Relaxed point defects in ZrAl (R-3m)

Each is one defect in a periodic cell, named by the atoms that it adds and removes. Nearby atoms may have rearranged, and its site needn't be the most stable one. Unless it was free, the lattice is the bulk crystal's, which may come from another functional.

One Zr vacancy (Al30Zr29, net moment 0.2 μB), relaxed in r2SCAN:
59
Lattice="8.1031 -4.6784 0 -8.1031 -4.6784 0 -2.701 -1.5595 -15.1139" pbc="T T T"
Al -4.048 -8.582 -15.091
Al -1.354 -8.583 -15.093
Al -8.11 -6.238 -15.093
Al -2.7 -6.238 -15.093
Al 2.709 -6.237 -15.091
Al -6.752 -3.898 -15.093
Al -4.047 -3.892 -15.091
Al -1.353 -3.893 -15.091
Al 1.351 -3.898 -15.093
Zr -5.401 -6.238 -13.711
Zr 0 -6.237 -13.711
Zr -2.699 -1.559 -13.61
Zr -2.702 -7.823 -12.373
Zr -8.115 -4.685 -12.412
Zr -2.701 -4.662 -12.412
Zr 2.715 -4.686 -12.412
Zr -5.381 -3.107 -12.376
Zr -0.023 -3.106 -12.373
Zr -5.404 -6.239 -11.128
Zr -0.002 -6.239 -11.128
Zr -2.702 -1.56 -10.795
Al -4.099 -8.527 -9.769
Al -1.305 -8.527 -9.771
Al -8.037 -6.223 -9.771
Al -2.702 -6.204 -9.77
Al 2.633 -6.223 -9.769
Al -4.073 -3.965 -9.769
Al -1.331 -3.965 -9.769
Al -6.782 -3.916 -9.768
Al 1.379 -3.917 -9.77
Zr -5.4 -6.237 -8.079
Zr 0.002 -6.236 -8.079
Al -2.701 -7.732 -7.555
Al -5.457 -3.151 -7.554
Al 0.057 -3.152 -7.555
Zr -8.201 -4.735 -7.074
Zr 2.798 -4.735 -7.073
Zr -2.702 -4.566 -7.073
Al -4.065 -6.993 -5.343
Al -1.333 -6.995 -5.344
Al 1.325 -7.015 -5.343
Al -5.413 -4.702 -5.343
Al 0.015 -4.702 -5.343
Al 5.405 -4.685 -5.311
Al -4.043 -2.334 -5.31
Al -1.355 -2.333 -5.311
Al 1.378 -2.336 -5.344
Zr -8.114 -4.685 -4.015
Zr -2.698 -4.662 -4.022
Zr 2.716 -4.684 -4.022
Zr -2.698 -7.791 -2.694
Zr -5.404 -6.237 -2.666
Zr 0 -6.24 -2.666
Zr -5.408 -3.122 -2.694
Zr 0.007 -3.119 -2.694
Zr -2.698 -1.558 -2.665
Zr -8.103 -4.678 -1.38
Zr -2.701 -4.679 -1.395
Zr 2.701 -4.678 -1.395

One Al vacancy (Al29Zr30, net moment 2.5 μB), relaxed in r2SCAN:
59
Lattice="8.1031 -4.6784 0 -8.1031 -4.6784 0 -2.701 -1.5595 -15.1139" pbc="T T T"
Zr -5.402 -6.235 -13.7
Zr 0.003 -6.239 -13.7
Zr -2.703 -1.561 -13.7
Zr -2.702 -7.797 -12.395
Zr -8.093 -4.672 -12.417
Zr -2.71 -4.674 -12.417
Zr 2.701 -4.688 -12.417
Zr -5.403 -3.12 -12.378
Zr 0 -3.12 -12.395
Zr -5.403 -6.224 -11.074
Zr 0.011 -6.246 -11.074
Zr -2.713 -1.567 -11.079
Al -4.072 -8.598 -9.76
Al -1.324 -8.587 -9.761
Al -8.098 -6.21 -9.761
Al -2.707 -6.21 -9.76
Al -1.379 -3.906 -9.76
Al 1.372 -3.918 -9.76
Al 2.702 -6.24 -9.648
Al -6.75 -3.897 -9.645
Al -4.053 -3.897 -9.648
Zr -5.4 -6.282 -8.088
Zr -0.038 -6.214 -8.088
Zr -2.66 -1.536 -8.087
Al -2.7 -7.798 -7.557
Al -0.001 -3.118 -7.557
Zr -8.144 -4.702 -7.027
Zr -2.663 -4.702 -7.026
Zr 2.699 -4.634 -7.026
Al 1.352 -7.019 -5.466
Al -5.403 -4.676 -5.466
Al -4.054 -2.34 -5.469
Al -4.073 -6.998 -5.354
Al -1.322 -7.01 -5.354
Al 0.006 -4.707 -5.354
Al 5.397 -4.706 -5.353
Al -1.377 -2.329 -5.353
Al 1.371 -2.318 -5.354
Zr -8.091 -4.671 -4.035
Zr -2.712 -4.671 -4.039
Zr 2.702 -4.692 -4.039
Zr -2.701 -7.796 -2.719
Zr -5.402 -6.228 -2.697
Zr 0.009 -6.243 -2.697
Zr -5.401 -3.118 -2.736
Zr 0.001 -3.119 -2.719
Zr -2.712 -1.565 -2.697
Zr -8.101 -4.677 -1.414
Zr -2.704 -4.677 -1.414
Zr 2.701 -4.681 -1.414
Al -1.351 -7.017 0
Al 1.351 -7.018 0.001
Al -5.402 -4.677 0.001
Al 0 -4.678 0
Al 5.402 -4.679 -0.001
Al -4.052 -2.339 0
Al -1.351 -2.338 -0.001
Al 1.351 -2.34 0
Al 4.052 -2.339 0
